Relaxed surfaces of Sb5Se5S2 (C2/m)

Miller indices refer to the conventional cell with roughly a = 13.6 Å, b = 4.2 Å, c = 12.4 Å, beta = 105.6°. A slab's termination, or an adsorbate's site, needn't be the most stable one. Unless it was free, the lattice is the bulk crystal's, which may come from another functional.

A (210) slab (14 S, 35 Sb and 35 Se atoms), relaxed in r2SCAN+rVV10 with the first 33 atoms held:
84
Lattice="12.0953 0 0 3.5403 15.2934 0 0 0 26.1968" pbc="T T F"
Sb 7.223 1.327 10.903
Sb 6.643 5.17 10.89
Sb 13.037 12.426 11.146
Se 3.618 12.479 11.111
S 2.657 0.414 11.501
Se 7.03 11.619 11.675
Sb 0 0 11.773
Se 7.818 7.647 11.773
Se 8.605 3.675 11.87
S 12.979 14.879 12.044
Se 12.018 2.815 12.434
Sb 2.599 2.867 12.399
Sb 8.413 13.966 12.643
Sb 8.993 10.123 12.656
Sb 11.267 5.929 12.899
Se 1.848 5.981 12.865
S 4.427 9.21 13.254
Se 5.26 5.121 13.428
Se 6.048 1.149 13.526
Sb 13.865 8.796 13.526
Se 10.375 12.471 13.623
S 11.208 8.382 13.797
Se 13.788 11.611 14.187
Sb 4.369 11.664 14.153
Sb 7.223 3.626 14.409
Sb 6.643 7.469 14.396
Se 3.618 14.777 14.618
Sb 13.037 14.725 14.652
S 2.657 2.713 15.007
Se 7.03 13.917 15.182
Sb 12.095 2.299 15.279
Se 7.818 9.946 15.279
Se 8.605 5.974 15.376
Sb 5.86 0.25 6.616
Se 13.324 7.077 7.277
Sb 6.243 2.996 7.403
Sb 5.298 6.244 7.503
Se 3.769 10.048 7.539
Se 7.975 0.974 7.934
Sb 13.331 9.601 7.87
Se 7.745 5.657 8.328
Se 6.963 9.412 8.333
S 6.293 13.17 8.274
Sb 3.27 13.318 8.507
Sb 3.863 0.044 8.793
S 12.876 12.912 8.77
Se 11.857 0.529 9.013
Se 1.843 3.724 9.198
Sb 8.09 11.642 9.214
Sb 8.928 7.97 9.366
Sb 11.404 3.484 9.677
Sb 1.662 6.335 9.744
S 4.42 6.844 9.729
Se 5.227 2.832 9.846
Sb 4.427 9.44 10.024
Se 9.454 14.246 10.119
S 11.125 5.937 10.286
Se 13.77 9.383 10.452
Se 10.409 10.208 10.477
S 9.42 1.981 15.274
Sb 2.666 5.23 15.778
Se 12.076 5.071 16.051
Se 13.976 8.274 16.127
Sb 9.239 12.42 16.179
Sb 4.983 0.853 16.417
Sb 11.283 8.435 16.357
S 4.513 11.254 16.516
Se 5.305 7.281 16.611
S 11.314 10.808 16.927
Sb 13.978 11.511 16.981
Se 10.531 14.597 17.016
Se 6.417 3.108 17.144
Se 13.873 13.961 17.38
Sb 6.718 9.689 17.686
Sb 6.027 13.787 17.715
Sb 8.869 2.142 17.783
Sb 7.545 5.981 17.835
Se 12.137 1.75 17.93
S 2.917 4.508 18.103
S 9.597 4.35 18.424
Sb 12.579 4.22 18.565
Se 8.705 8.179 18.64
Se 7.8 12.081 18.633
Se 3.72 0.541 18.683

A (112) slab (16 S, 40 Sb and 40 Se atoms), relaxed in r2SCAN+rVV10 with the first 38 atoms held:
96
Lattice="6.9585 0 0 -1.1012 29.4148 0 0 0 26.9699" pbc="T T F"
Sb 1.367 11.447 11.346
Sb 0.816 26.154 11.346
S 5.828 2.143 11.514
S 5.277 16.85 11.514
Se 2.519 4.16 11.747
Se 1.968 18.867 11.747
Se 6.052 6.135 11.901
Se 5.501 20.842 11.901
Se 2.626 8.11 12.055
Se 2.075 22.817 12.055
S 6.276 10.127 12.287
S 5.725 24.834 12.287
Sb 3.778 0.823 12.455
Sb 3.227 15.53 12.455
Se 0.628 13.62 12.723
Se 0.078 28.327 12.723
Sb 0.219 4.015 13.493
Sb 3.663 5.817 13.477
Sb 5.145 12.27 13.485
Sb -0.332 18.723 13.493
Sb 3.112 20.524 13.477
Sb 4.594 26.977 13.485
Se 2.703 10.919 14.247
Se 2.152 25.627 14.247
Sb 0.104 9.009 14.515
Sb -0.447 23.716 14.515
S 4.014 14.412 14.683
S 3.463 29.12 14.683
Se 1.256 1.722 14.915
Se 0.705 16.429 14.915
Se 4.789 3.697 15.069
Se 4.238 18.404 15.069
Se 1.363 5.672 15.223
Se 0.812 20.38 15.223
S 5.013 7.689 15.456
S 4.462 22.397 15.456
Sb 1.964 13.092 15.624
Sb 1.414 27.8 15.624
Sb 0.58 15.776 6.904
Sb 2.496 8.705 7.48
Sb 5.49 25.495 7.745
Se 5.187 15.391 7.818
Se 5.67 1.158 7.977
Sb 2.309 29.22 8.044
Sb 2.124 13.568 8.072
Se 3.665 6.584 8.546
Se -0.421 23.322 8.545
S 0.413 4.235 8.621
Se 0.249 8.366 8.639
Se 3.227 21.207 8.602
S -0.148 19.13 8.678
Se 3.218 25.198 8.915
Se 3.663 10.421 9.01
S -0.145 27.13 9.149
S 0.234 12.362 9.157
Se 1.878 15.945 9.163
Sb 5.256 3.507 9.403
Se 2.377 1.356 9.805
Sb 4.749 19.095 9.843
Sb 1.221 6.236 10.119
Sb 6.942 0.053 10.246
Sb 6.213 14.74 10.208
Sb 1.055 20.992 10.178
Sb 4.241 23.103 10.196
Sb 4.663 8.318 10.44
Se 3.953 13.41 11.006
Se 3.396 28.007 11.166
Se 6.343 11.24 15.804
Se 5.786 25.837 15.964
Sb 6.178 1.514 16.53
Sb 3.899 9.779 16.724
Sb 5.498 16.143 16.773
Sb 1.726 18.254 16.791
Sb 3.527 24.506 16.762
Sb 2.66 3.596 16.851
Sb 4.99 20.152 17.127
Se 1.505 8.476 17.165
Sb 5.584 6.324 17.567
S 2.926 12.117 17.821
Se 0.902 23.301 17.807
S 2.547 26.885 17.813
Se -0.882 28.826 17.96
Se -0.437 14.049 18.055
Se 3.633 1.465 18.331
S 3.469 5.597 18.349
S 2.928 20.116 18.292
Se 0.216 3.248 18.423
Se 3.201 15.925 18.425
Se -0.446 18.04 18.367
Sb 0.472 10.027 18.926
Sb 0.657 25.679 18.898
Se 5.17 8.674 18.993
Sb 4.249 13.752 19.225
Se 4.553 23.855 19.152
Sb 1.385 1.127 19.49
Sb 2.2 23.47 20.066

A (101) slab (6 S, 15 Sb and 15 Se atoms), relaxed in r2SCAN+rVV10:
36
Lattice="4.1927 0 0 0 20.2001 0 0 0 25.1189" pbc="T T F"
Se 0 13.703 7.139
S 2.096 17.105 7.571
Se 2.096 0.768 8.331
Se 2.096 4.77 8.638
Sb 2.096 14.534 8.554
Sb 0 2.365 8.658
Sb 0 6.449 8.888
Sb 0 17.954 8.851
Se 2.096 8.849 9.338
Sb 0 10.912 9.738
S 2.096 12.465 10.395
Se 0 15.901 10.617
Se 2.096 18.908 11.045
S 0 2.343 11.182
Se 0 6.226 11.5
Sb 2.096 8.113 11.911
Sb 2.096 16.668 12.432
Sb 0 0 12.559
Se 0 10.1 12.559
Sb 2.096 3.533 12.687
Sb 2.096 12.087 13.208
Se 0 13.974 13.619
S 0 17.857 13.936
Se 2.096 1.292 14.074
Se 0 4.299 14.502
S 2.096 7.735 14.724
Sb 0 9.288 15.381
Se 2.096 11.351 15.781
Sb 0 13.751 16.231
Sb 0 2.246 16.268
Se 2.096 15.43 16.481
Sb 0 17.835 16.461
Sb 2.096 5.666 16.565
Se 2.096 19.432 16.788
S 2.096 3.095 17.548
Se 0 6.497 17.98

A (40-1) slab (16 S, 40 Sb and 40 Se atoms), relaxed in r2SCAN+rVV10 with the first 38 atoms held:
96
Lattice="8.3854 0 0 2.0964 23.3145 0 0 0 27.5501" pbc="T T F"
S 4.193 14.051 11.663
S 8.385 14.051 11.663
Se 4.193 4.133 11.828
Se 8.385 4.133 11.828
Se 4.193 0.569 11.881
Se 8.385 0.569 11.881
Se 2.096 17.447 12.116
Se 6.289 17.447 12.116
Se 2.096 7.447 12.404
Se 6.289 7.447 12.404
Se 2.096 11.011 12.351
Se 6.289 11.011 12.351
S 4.193 20.844 12.57
S 8.385 20.844 12.57
Sb 2.096 13.567 13.146
Sb 6.289 13.567 13.146
Sb 2.096 5.069 13.586
Sb 6.289 5.069 13.586
Sb 4.193 23.263 13.775
Sb 8.385 23.263 13.775
Sb 4.193 18.142 13.964
Sb 8.385 18.142 13.964
Sb 4.193 9.644 14.404
Sb 8.385 9.644 14.404
S 2.096 2.367 14.98
S 6.289 2.367 14.98
Se 4.193 15.764 15.146
Se 8.385 15.764 15.146
Se 4.193 12.2 15.199
Se 8.385 12.2 15.199
Se 4.193 5.764 15.434
Se 8.385 5.764 15.434
Se 2.096 19.078 15.722
Se 6.289 19.078 15.722
Se 2.096 22.642 15.669
Se 6.289 22.642 15.669
S 2.096 9.16 15.888
S 6.289 9.16 15.888
Sb 6.917 10.333 7.312
Sb 1.449 10.361 7.29
Sb 8.219 0.197 7.37
Sb 2.738 18.4 7.406
Sb 5.777 18.472 7.476
S 8.119 2.621 7.833
S 4.275 2.574 8.138
Se 2.177 16.069 8.282
Se 6.25 16.089 8.272
Se 1.985 12.499 8.644
Se 6.395 12.49 8.643
Se 3.877 22.743 8.843
Se 6.341 5.411 8.923
Se 2.092 5.476 8.853
S 8.399 9.129 8.875
Se 8.371 19.251 8.879
Se 8.451 22.859 9.035
S 4.227 9.12 9.191
Se 4.193 19.207 9.443
Sb 6.317 2.778 9.545
Sb 2.534 3.086 9.782
Sb 8.404 16.931 9.829
Sb 4.205 11.266 10.217
Sb 8.375 6.332 10.415
Sb 8.393 11.76 10.494
Sb 4.208 16.61 10.549
Sb 2.014 21.688 10.542
Sb 4.232 6.712 10.662
Sb 6.293 21.322 11.27
Sb 4.188 1.889 16.28
Sb 6.25 16.499 16.888
Sb 8.467 1.523 17.008
Sb 6.273 6.601 17.001
Sb 2.089 11.451 17.056
Sb 2.107 16.879 17.136
Sb 6.277 11.945 17.333
Sb 2.078 6.28 17.721
Sb 7.947 20.125 17.768
Sb 4.164 20.433 18.005
Se 6.289 4.004 18.107
S 6.255 14.091 18.359
Se 2.03 0.352 18.515
Se 4.141 17.8 18.627
Se 6.605 0.468 18.707
Se 2.111 3.96 18.671
S 2.083 14.082 18.676
Se 8.39 17.735 18.697
Se 4.087 10.721 18.907
Se 8.497 10.712 18.906
Se 4.232 7.122 19.278
Se 8.305 7.143 19.269
S 6.206 20.637 19.412
S 2.363 20.59 19.717
Sb 4.704 4.74 20.074
Sb 7.744 4.812 20.144
Sb 3.565 12.878 20.238
Sb 2.263 23.014 20.181
Sb 9.032 12.85 20.26

A (22-1) slab (12 S, 30 Sb and 30 Se atoms), relaxed in r2SCAN+rVV10 with the first 26 atoms held:
72
Lattice="6.9585 0 0 -0.4582 23.4041 0 0 0 25.9994" pbc="T T F"
Se 0.1 7.847 10.894
Sb 5.695 0.351 11.123
Se 3.874 16.258 11.351
Sb 5.019 18.649 11.503
Se 3.797 12.707 11.639
S 6.368 21.367 11.692
Sb 2.515 2.404 12.14
Se 3.525 6.29 12.118
Sb 4.536 10.175 12.096
S 0.224 14.616 12.545
Se 2.795 23.277 12.597
Sb 1.574 17.334 12.733
Se 2.718 19.725 12.886
Sb 1.356 12.228 13.114
Se -0.007 4.732 13.342
Sb 1.137 7.123 13.494
Se 6.874 1.18 13.63
S 2.487 9.84 13.683
Sb 5.134 14.282 14.131
Se 6.144 18.167 14.109
Sb 0.196 22.052 14.088
S 3.301 3.089 14.536
Se 5.872 11.75 14.588
Sb 4.651 5.807 14.725
Se 5.795 8.198 14.877
Sb 4.432 0.702 15.105
Sb 6.548 1.212 7.674
Sb 6.498 18.933 7.692
Se 5.051 12.501 7.775
S 0.218 21.322 7.839
Se 5.587 15.951 7.874
Se 4.728 5.576 8.29
Sb 4.245 2.864 8.432
Sb 5.908 10.118 8.391
Se 4.089 23.27 8.553
S 1.563 14.209 8.678
Sb 3.324 16.755 8.765
Se 4.151 19.359 8.828
Sb 2.521 11.959 9.173
Se 1.306 4.324 9.514
Sb 2.589 6.554 9.591
S 3.974 9.422 9.728
Se 1.159 0.841 9.759
Sb 6.282 13.95 9.75
Se 0.799 18.538 9.915
Sb 1.316 21.303 10.027
Se 0.225 11.305 10.704
Sb 6.119 5.44 10.768
S 4.77 2.853 10.877
Se 2.601 16.511 15.003
S 4.99 21.606 15.46
Se 2.46 13.097 15.629
Sb 3.568 18.928 15.588
Se 2.28 6.573 16.096
Sb 1.096 2.427 16.267
Se 1.595 23.397 16.422
S 5.644 14.949 16.53
Sb 3.459 10.301 16.711
Sb 0.059 17.819 16.669
Se 1.407 20.018 16.785
Sb 0.219 12.434 17.074
Se 5.558 4.994 17.195
Sb 6.537 7.676 17.389
Se 5.758 1.349 17.52
S 1.14 10.141 17.658
Sb 3.629 14.258 17.804
Sb 5.637 22.159 17.775
Se 4.89 18.588 17.876
S 2.28 3.15 18.349
Sb 3.148 5.401 18.274
Se 4.453 8.596 18.567
Se 4.485 11.944 18.575

A (51-1) slab (10 S, 25 Sb and 25 Se atoms), relaxed in r2SCAN+rVV10 with the first 20 atoms held:
60
Lattice="12.4054 0 0 -5.2684 11.6669 0 0 0 25.0772" pbc="T T F"
S 4.686 2.282 10.721
Se -2.778 7.338 10.898
Se -2.735 10.896 11.114
Sb -0.071 6.374 11.215
Se 2.686 5.647 11.621
Sb 0.052 11.481 11.621
Sb 5.443 4.921 12.027
Se 8.107 0.399 12.129
Se 8.15 3.957 12.345
S 0.686 9.013 12.522
Sb 3.253 9.479 12.677
Sb 10.982 1.723 12.807
S 1.143 2.189 12.961
Se 6.085 7.245 13.138
Se 6.128 10.803 13.354
Sb 8.792 6.281 13.456
Se -0.857 5.554 13.862
Sb -3.491 11.388 13.862
Sb 1.9 4.828 14.268
Se 4.564 0.306 14.369
Se -2.739 6.211 7.287
Sb 6.045 11.37 7.34
Sb -0.399 5.254 7.541
Se 2.424 0.82 7.686
S 6.914 9.114 7.709
Se 2.835 4.056 7.838
Sb 5.623 1.848 8.355
S 7.958 2.319 8.573
Se 0.729 7.383 8.665
Sb -2.168 10.216 8.657
Sb 3.212 6.46 8.751
Se 0.474 10.857 8.797
Sb 3.688 11.528 9.112
Se 6.292 6.077 9.465
Sb 8.901 5.129 9.644
Se 11.38 0.576 9.763
Sb 2.245 2.425 9.807
Se -0.702 4.091 9.904
Sb 6.544 8.625 10.098
S 4.048 9.038 10.132
Se 4.641 3.901 14.535
Sb 7.635 1.517 15.005
S -2.739 8.882 15.021
S 10.168 2.159 15.142
Se 2.438 7.176 15.406
Sb -0.255 9.455 15.438
Se 2.839 10.582 15.474
Sb 5.618 6.147 15.589
Se 8.012 5.265 15.955
Sb 5.496 11.111 15.973
Se 1.19 0.394 16.433
Sb -1.488 4.853 16.485
S 6.388 8.846 16.595
Se 0.993 3.957 17.048
Sb 4.655 1.438 17.151
Sb -3.68 9.579 17.199
S 7.021 1.879 17.41
Se -0.832 7.213 17.564
Sb 1.624 6.376 17.735
Se -0.663 10.595 17.813

A (115) slab (12 S, 30 Sb and 30 Se atoms), relaxed in r2SCAN+rVV10 with the first 30 atoms held:
72
Lattice="6.9585 0 0 3.2387 23.9849 0 0 0 28.2339" pbc="T T F"
Sb 2.745 9.416 11.653
Se 5.152 13.745 11.956
Se 3.782 6.746 12.051
Sb 6.189 11.075 12.353
Sb 3.893 17.089 12.628
Se 4.418 22.033 12.811
S 5.828 1.493 12.981
Se 7.315 8.498 12.975
S 8.802 15.504 12.969
Sb 8.934 20.491 12.975
Se 6.492 18.949 13.139
Sb 7.017 23.893 13.322
Sb 1.482 5.922 13.596
Se 3.889 10.251 13.899
Se 2.519 3.252 13.994
Sb 4.926 7.581 14.296
Sb 2.63 13.595 14.571
Se 3.154 18.539 14.754
Se 6.052 5.004 14.918
S 7.539 12.01 14.912
Sb 7.671 16.997 14.918
S 7.803 21.984 14.924
Se 5.229 15.455 15.082
Sb 5.754 20.399 15.265
Sb 7.177 2.428 15.539
Se 2.626 6.757 15.842
Se 4.495 23.743 15.937
Sb 3.663 4.087 16.239
Sb 1.367 10.101 16.514
Se 8.85 15.045 16.697
S 1.438 1.209 7.13
Se 6.334 13.965 8.155
Sb 5.121 16.274 8.165
Sb 6.011 23.821 8.559
Sb 1.119 3.122 8.843
S 4.13 22.195 9.105
Se 5.673 2.212 9.303
Se 3.043 15.57 9.573
Sb 3.896 12.908 9.795
Se 6.459 17.224 10.134
Se 5.061 10.25 10.171
Sb 7.363 14.677 10.522
Se 2.442 1.552 10.558
Sb 5.122 20.487 10.774
S 3.085 19.052 10.935
Sb 10.087 23.978 11.028
S 7.532 4.573 11.164
Se 7.778 22.489 11.201
Se 1.771 12.128 11.269
Sb 5.356 3.673 11.542
Se 4.638 1.377 16.621
S 6.147 8.658 16.74
S 6.621 18.515 16.906
Se 3.955 11.914 17.019
Sb 6.472 13.679 17.067
Sb 4.632 16.947 17.188
Sb 9.249 22.815 17.376
Se 1.327 3.286 17.714
Se 3.205 20.28 17.748
Sb 6.696 6.631 18.039
Sb 2.522 0.578 18.097
Se 6.616 21.952 18.365
Se 2.697 8.199 18.763
Se 7.613 11.449 18.849
S 5.647 15.35 18.778
Sb 4.864 9.854 18.96
Sb 3.02 13.012 19.171
Sb 4.512 21.221 19.738
Se 3.313 23.534 19.74
Se 6.288 7.905 20.378
Sb 1.539 9.442 20.679
S 3.911 11.423 20.796

A (115) slab (18 S, 45 Sb and 45 Se atoms), relaxed in r2SCAN+rVV10 with the first 33 atoms held:
108
Lattice="6.9585 0 0 3.2387 23.9849 0 0 0 34.063" pbc="T T F"
Sb 2.63 13.595 14.571
Se 3.154 18.539 14.754
Se 6.052 5.004 14.918
S 7.539 12.01 14.912
Sb 7.671 16.997 14.918
S 7.803 21.984 14.924
Se 5.229 15.455 15.082
Sb 5.754 20.399 15.265
Sb 7.177 2.428 15.539
Se 2.626 6.757 15.842
Se 4.495 23.743 15.937
Sb 3.663 4.087 16.239
Sb 1.367 10.101 16.514
Se 8.85 15.045 16.697
Se 4.789 1.51 16.861
S 6.276 8.516 16.855
Sb 6.408 13.503 16.861
S 6.54 18.49 16.867
Se 3.966 11.961 17.025
Sb 4.491 16.905 17.208
Sb 9.153 22.919 17.482
Se 1.363 3.263 17.785
Se 3.231 20.249 17.88
Sb 2.4 0.593 18.182
Sb 7.062 6.607 18.457
Se 7.587 11.551 18.64
S 5.013 5.022 18.798
Sb 5.145 10.009 18.804
S 5.277 14.996 18.81
Se 6.764 22.001 18.804
Se 2.703 8.467 18.968
Sb 3.227 13.411 19.151
Sb 7.89 19.425 19.425
S 1.631 1.167 7.137
Sb 5.577 16.206 7.945
Se 6.417 13.773 8.194
Sb 6.333 23.849 8.619
Sb 1.349 3.062 8.724
S 4.553 22.118 8.936
Se 5.81 2.379 9.213
Se 3.199 15.928 9.214
Sb 4.263 12.831 9.685
Se 5.257 10.41 10.013
Se 6.489 17.311 10.113
Se 2.568 1.595 10.55
S 3.248 19.268 10.737
Sb 7.686 14.488 10.756
Sb 5.357 20.654 10.803
Sb 6.912 0.022 10.904
S 0.68 4.734 11.09
Se 7.813 22.629 11.226
Se 1.737 12.076 11.285
Sb 4.148 16.942 11.461
Sb 5.539 3.617 11.56
Sb 2.717 9.209 11.661
Se 5.226 13.92 11.863
Se 3.751 6.7 12.044
Sb 6.322 11.003 12.354
S 6.247 1.521 12.803
Se 4.457 22.269 12.779
Se 7.361 8.609 12.884
S 8.682 15.401 13.002
Sb 9.153 20.306 13.076
Se 6.545 18.934 13.199
Sb 1.448 5.703 13.409
Sb 7.017 23.805 13.454
Se 3.819 10.144 13.81
Se 2.537 3.294 13.94
Sb 4.757 7.516 14.424
Se 3.317 23.835 19.709
Se 8.884 16.873 19.913
Sb 4.374 21.299 20.084
Se 6.346 8.095 20.54
Sb 3.916 6.422 20.641
Sb 5.768 2.727 20.718
S 4.043 11.507 20.732
S 3.714 1.435 20.809
Se 1.461 5.042 20.777
Se 5.441 18.718 20.863
Sb 1.909 9.787 21.236
Sb 6.872 16.126 21.44
Se 9.006 20.415 21.715
Se 7.813 13.538 21.844
Se 4.992 4.546 22.518
Sb 3.175 18.117 22.559
Sb 2.584 3.107 22.738
S 5.317 22.157 22.671
S 2.801 8.029 22.817
Se 7.094 1.412 22.881
Se 4.235 15.071 22.883
Sb 7.795 6.397 23.003
Sb 7.58 23.177 23.017
Sb 5.47 12.579 23.148
Sb 5.868 19.721 23.312
Se 6.439 9.891 23.461
Se 7.752 17.113 23.697
Sb 2.103 14.153 24.088
Se 2.898 11.606 24.207
Se 3.654 1.328 24.596
S 1.791 4.788 24.566
Sb 6.053 2.544 24.997
Se 7.824 21.646 25.174
Sb 3.934 23.053 25.414
Sb 7.655 10.774 25.494
Se 6.45 13.06 25.579
S 6.773 1.019 26.737
Sb 6.327 22.842 26.945
Se 4.331 21.198 27.148

A (312) slab (10 S, 25 Sb and 25 Se atoms), relaxed in r2SCAN+rVV10 with the first 21 atoms held:
60
Lattice="9.1422 0 0 3.4266 14.3132 0 0 0 26.309" pbc="T T F"
Se 2.82 0.618 11.034
Se 6.806 9.059 11.047
Sb 3.051 5.843 11.478
S 8.281 2.451 11.602
Sb 5.76 1.778 11.734
Se 9.413 6.274 12.097
Sb 3.925 10.77 12.459
S 10.545 10.096 12.591
Sb 6.634 6.704 12.715
Se 2.879 3.488 13.146
Se 6.864 11.929 13.16
Sb 9.684 12.547 13.336
Se 3.922 7.293 13.525
Se 3.362 13.166 13.512
Sb 9.309 4.078 13.957
S 5.397 0.686 14.08
Sb 2.876 0.012 14.212
Se 6.529 4.508 14.575
Sb 10.183 9.004 14.937
S 7.661 8.33 15.069
Sb 3.75 4.938 15.193
Se 6.117 10.058 7.503
S 7.295 13.476 7.551
Sb 6.176 0.059 7.92
Sb 3.557 10.447 8.124
Se 8.668 6.968 8.207
Se 9.069 1.319 8.29
Se 9.557 10.75 8.421
Sb 2.9 1.736 8.667
Se 5.502 2.464 8.68
Sb 6.241 7.542 8.981
S 2.15 4.105 9.282
Se 3.113 8.157 9.345
Sb 7.25 11.668 9.289
Sb 8.86 3.773 9.382
Sb 9.657 8.602 10.02
S 4.131 11.814 10.066
Se 9.759 13.691 10.626
Se 5.767 5.26 10.699
Sb 0.065 0.161 10.766
Se 3.862 10.147 15.735
Sb 6.805 10.727 15.852
Se 9.237 1.766 15.986
Se 10.151 5.54 16.04
Se 9.574 11.462 16.067
Sb 6.409 2.303 16.554
Sb 3.04 12.536 16.646
S 6.064 13.287 16.592
Se 3.709 2.719 17.176
S 4.661 6.791 17.392
Sb 7.101 7.216 17.353
Sb 9.708 3.516 17.799
Se 10.363 8.368 18.02
Se 6.178 0.051 18.161
Sb 3.857 9.02 18.23
Sb 3.684 0.411 18.404
Se 7.21 3.945 18.437
Se 6.755 9.634 18.423
Sb 9.727 10.737 18.943
S 2.915 11.701 18.981

A (310) slab (8 S, 20 Sb and 20 Se atoms), relaxed in r2SCAN+rVV10 with the first 16 atoms held:
48
Lattice="9.1422 0 0 -2.3419 11.8664 0 0 0 25.9882" pbc="T T F"
Se 2.879 4.125 10.85
Sb 0.166 4.999 11.34
Se 6.529 5.649 11.722
Sb 3.75 6.298 12.104
Se 1.037 7.172 12.594
S 5.397 1.969 12.87
Se 9.078 0.066 13.119
Sb 7.298 9.316 13.163
Sb 3.916 11.297 13.217
Sb 2.876 1.412 13.271
Se 1.096 10.662 13.315
S 4.777 8.759 13.564
Se -0.006 3.556 13.84
Sb 6.424 4.43 14.33
Se 3.645 5.079 14.712
Sb 0.865 5.729 15.094
Se 5.487 1.095 7.159
Sb 8.599 2.187 7.325
Se 6.617 11.474 7.357
Sb 2.326 2.054 7.584
S 1.164 9.674 7.55
Sb 3.557 10.445 7.687
Se 5.524 4.465 8.032
Sb 2.939 4.835 8.333
Se 0.102 6.364 8.864
Sb 6.339 6.707 9.255
Sb 5.555 1.855 9.698
S 8.072 2.498 9.718
Se 3.85 7.676 9.836
Sb 0.907 8.718 9.766
Se 2.534 0.809 9.863
Sb 6.826 11.699 10.037
Se 3.682 11.087 10.227
S -1.636 9.256 10.407
Se 7.3 6.696 15.55
S 2.893 1.508 15.721
Se 4.006 11.497 15.892
Se -1.509 10.001 16.012
Sb 4.433 8.858 16.083
S 2.082 8.27 16.236
Sb 1.113 10.684 16.229
Se 6.554 3.223 16.721
Sb 0.743 0.705 16.896
Sb 3.49 4.091 17.224
Se 0.972 4.49 17.52
Sb 6.961 5.498 17.903
Se 4.523 6.235 18.36
S 2.225 0.006 18.567
